Relaxed structures: Pmn21 Cu2HgSiS4(110) on Pnma SrIn2O4(001)

1 cell of Cu2HgSiS4(110) on 2 of SrIn2O4(001), with [001] along [010]; the film is strained by +4.8% and −1.1% in the plane and −1.3% along its normal. The learned potential PET-MAD placed the film on the substrate, for up to three pairs of terminations. DFT then relaxed up to 6 Å on each side of the interface, with the rest of the substrate held and the rest of the film rigid, and the same atoms of each slab alone.

The interface (20 Cu, 10 Hg, 32 In, 64 O, 40 S, 10 Si and 16 Sr atoms), relaxed in r2SCAN+rVV10:
192
Lattice="6.5497 0 0 0 9.8291 0 0 0 60.48" pbc="T T F"
O 0.82 9.706 7.027
O 4.095 9.706 7.027
O 2.455 2.833 7.632
O 5.73 2.833 7.632
Sr 0.819 7.48 7.769
Sr 4.093 7.48 7.769
In 2.457 0.716 8.009
In 5.732 0.716 8.009
In 0.818 3.998 8.136
In 4.092 3.998 8.136
O 2.455 5.585 8.226
O 5.729 5.585 8.226
O 2.455 8.479 9.238
O 5.73 8.479 9.238
O 0.819 1.156 9.62
O 4.094 1.156 9.62
O 0.818 4.183 10.236
O 4.093 4.183 10.236
In 2.455 5.619 10.608
In 5.73 5.619 10.608
In 0.819 9.052 10.605
In 4.094 9.052 10.605
Sr 2.456 2.369 11.078
Sr 5.731 2.369 11.078
O 0.818 6.918 11.252
O 4.093 6.918 11.252
O 2.456 9.587 11.892
O 5.731 9.587 11.892
O 2.456 4.694 12.601
O 5.731 4.694 12.601
O 0.819 2.033 13.179
O 4.093 2.033 13.179
Sr 2.456 7.315 13.347
Sr 5.731 7.315 13.347
In 2.456 0.687 13.823
In 5.731 0.687 13.823
In 0.819 4.116 13.88
In 4.093 4.116 13.88
O 0.819 9.035 14.243
O 4.093 9.035 14.243
O 0.819 6.108 14.863
O 4.093 6.108 14.863
O 2.456 3.721 15.345
O 5.731 3.721 15.345
O 2.456 0.794 15.965
O 5.731 0.794 15.965
In 2.456 5.713 16.328
In 5.731 5.713 16.328
In 0.819 9.142 16.385
In 4.093 9.142 16.385
Sr 0.819 2.514 16.861
Sr 4.093 2.514 16.861
O 2.456 7.796 17.029
O 5.731 7.796 17.029
O 0.819 5.135 17.607
O 4.093 5.135 17.607
O 0.819 0.22 18.359
O 4.093 0.22 18.359
O 2.456 2.882 18.937
O 5.731 2.882 18.937
Sr 0.819 7.429 19.105
Sr 4.093 7.429 19.105
In 2.456 0.798 19.638
In 5.731 0.798 19.638
In 0.819 4.227 19.581
In 4.093 4.227 19.581
O 2.456 5.708 20.001
O 5.731 5.708 20.001
O 2.456 8.635 20.621
O 5.731 8.635 20.621
O 0.819 1.194 21.103
O 4.093 1.194 21.103
O 0.819 4.121 21.723
O 4.093 4.121 21.723
In 2.456 5.602 22.143
In 5.731 5.602 22.143
In 0.819 9.031 22.086
In 4.093 9.031 22.086
Sr 2.456 2.4 22.619
Sr 5.731 2.4 22.619
O 0.819 6.947 22.787
O 4.093 6.947 22.787
O 2.456 9.609 23.365
O 5.731 9.609 23.365
O 2.453 4.651 24.089
O 5.736 4.657 24.095
O 0.817 2.022 24.716
O 4.096 2.022 24.709
Sr 2.462 7.32 24.848
Sr 5.725 7.318 24.878
In 2.457 0.706 25.352
In 5.729 0.701 25.355
In 0.822 4.098 25.375
In 4.094 4.101 25.371
O 0.823 9.087 25.676
O 4.087 9.111 25.733
O 0.831 6.052 26.31
O 4.084 6.051 26.288
O 2.466 3.645 26.851
O 5.727 3.651 26.854
O 2.419 0.759 27.611
O 5.766 0.76 27.624
In 2.453 5.706 27.798
In 5.744 5.694 27.803
In 0.818 8.991 27.774
In 4.092 9.04 27.864
O 5.729 7.774 28.049
O 2.448 7.784 28.199
Sr 0.825 2.53 28.376
Sr 4.092 2.591 28.411
O 0.829 4.87 28.961
O 4.103 5.066 28.99
S 4.024 9.656 30.456
Cu 3.826 5.778 30.677
Cu 0.701 5.013 30.807
S 0.118 7.447 30.942
Hg 1.648 9.391 30.966
S 3.611 3.109 31.416
S 0.165 1.594 31.827
Si 4.581 1.331 31.886
S 3.259 6.663 32.538
Si 1.101 6.769 32.678
Cu 4.471 4.651 32.927
S 0.24 4.831 32.945
Cu 1.327 0.58 33.619
S 3.684 0.646 33.73
S 0.7 8.222 34.211
Hg 4.718 8.172 34.153
Hg 1.471 3.98 35.138
S 3.985 4.018 35.11
Cu 4.626 1.833 35.44
S 0.392 1.662 35.502
Cu 1.345 7.4 36.196
S 3.664 7.302 36.381
Si 4.551 5.369 36.701
S 0.153 5.498 36.837
S 3.426 0.891 37.205
Si 1.276 1.015 37.349
S 0.389 8.913 37.675
Cu 4.623 8.827 37.857
S 3.669 4.72 38.547
Cu 1.349 4.556 38.597
S 0.713 2.368 38.927
Hg 4.696 2.348 38.96
Hg 1.422 8.13 39.929
S 3.986 8.126 39.954
S 0.392 5.767 40.336
Cu 4.626 5.939 40.273
Cu 1.345 1.677 41.029
S 3.664 1.579 41.214
Si 4.551 9.475 41.534
S 0.153 9.604 41.67
S 3.426 4.997 42.038
Si 1.276 5.12 42.182
S 0.389 3.189 42.508
Cu 4.623 3.103 42.691
Cu 1.349 8.662 43.43
S 3.669 8.825 43.38
S 0.713 6.473 43.76
Hg 4.696 6.454 43.793
Hg 1.422 2.406 44.763
S 3.986 2.403 44.787
Cu 4.626 0.215 45.107
S 0.392 0.044 45.169
Cu 1.345 5.782 45.862
S 3.664 5.684 46.047
Si 4.551 3.751 46.367
S 0.153 3.88 46.503
S 3.426 9.102 46.871
Si 1.276 9.226 47.015
S 0.389 7.295 47.341
Cu 4.623 7.209 47.524
S 3.669 3.102 48.213
Cu 1.349 2.938 48.263
S 0.717 0.756 48.581
Hg 4.73 0.751 48.561
Hg 1.414 6.482 49.586
S 3.99 6.472 49.588
S 0.397 4.128 50
Cu 4.621 4.266 50.027
Cu 1.273 0.143 50.71
S 3.593 9.772 50.777
Si 4.5 7.872 51.157
S 0.093 8.049 51.336
Cu 4.829 1.591 51.665
S 3.41 3.339 51.819
Si 1.23 3.416 51.876
S 0.405 1.534 52.293
Cu 1.46 6.692 52.478
Hg 4.914 5.127 52.936
S 3.57 7.241 52.977
S 0.736 4.793 53.455

The strained slab of Pmn21 Cu2HgSiS4(110) alone (20 Cu, 10 Hg, 40 S and 10 Si atoms), relaxed in r2SCAN+rVV10:
80
Lattice="6.5497 0 0 0 9.8291 0 0 0 38.4" pbc="T T F"
S 4.012 9.809 7.599
S 0.299 7.361 8.08
Hg 1.654 9.456 8.128
Cu 4.735 7.908 8.579
S 3.696 3.232 8.791
Si 4.508 1.342 9.197
S 0.145 1.419 9.235
Cu 1.569 3.167 9.409
S 3.371 6.554 9.723
Si 1.218 6.729 9.906
S 0.33 4.819 10.275
Cu 4.582 4.649 10.352
Cu 1.353 0.513 11.025
S 3.679 0.624 11.066
S 0.718 8.128 11.473
Hg 4.697 8.091 11.479
Hg 1.468 4.008 12.494
S 3.995 4.017 12.472
S 0.4 1.661 12.847
Cu 4.634 1.832 12.785
Cu 1.353 7.399 13.54
S 3.672 7.301 13.725
Si 4.559 5.368 14.046
S 0.161 5.497 14.181
S 3.434 0.89 14.55
Si 1.284 1.014 14.693
S 0.396 8.912 15.019
Cu 4.63 8.826 15.202
Cu 1.357 4.555 15.942
S 3.677 4.719 15.891
Hg 4.703 2.348 16.304
S 0.721 2.367 16.271
Hg 1.43 8.129 17.274
S 3.994 8.126 17.298
Cu 4.634 5.938 17.618
S 0.4 5.766 17.68
Cu 1.353 1.676 18.373
S 3.672 1.577 18.558
Si 4.559 9.474 18.879
S 0.161 9.603 19.014
S 3.434 4.996 19.383
Si 1.284 5.119 19.526
S 0.396 3.188 19.852
Cu 4.63 3.103 20.035
S 3.677 8.824 20.724
Cu 1.357 8.661 20.775
S 0.721 6.472 21.105
Hg 4.703 6.453 21.137
Hg 1.43 2.405 22.107
S 3.994 2.402 22.131
S 0.4 0.043 22.513
Cu 4.634 0.214 22.451
Cu 1.353 5.781 23.206
S 3.672 5.683 23.392
Si 4.559 3.75 23.712
S 0.161 3.879 23.848
S 3.434 9.101 24.216
Si 1.284 9.225 24.36
S 0.396 7.294 24.686
Cu 4.63 7.208 24.868
Cu 1.357 2.937 25.608
S 3.677 3.101 25.557
S 0.725 0.755 25.925
Hg 4.738 0.75 25.906
Hg 1.422 6.481 26.93
S 3.998 6.471 26.933
S 0.405 4.127 27.345
Cu 4.629 4.265 27.372
Cu 1.281 0.142 28.055
S 3.601 9.771 28.121
Si 4.508 7.871 28.501
S 0.101 8.048 28.68
Cu 4.837 1.59 29.009
S 3.418 3.338 29.163
Si 1.237 3.416 29.22
S 0.413 1.533 29.637
Cu 1.468 6.691 29.822
Hg 4.922 5.125 30.28
S 3.578 7.24 30.322
S 0.744 4.792 30.8
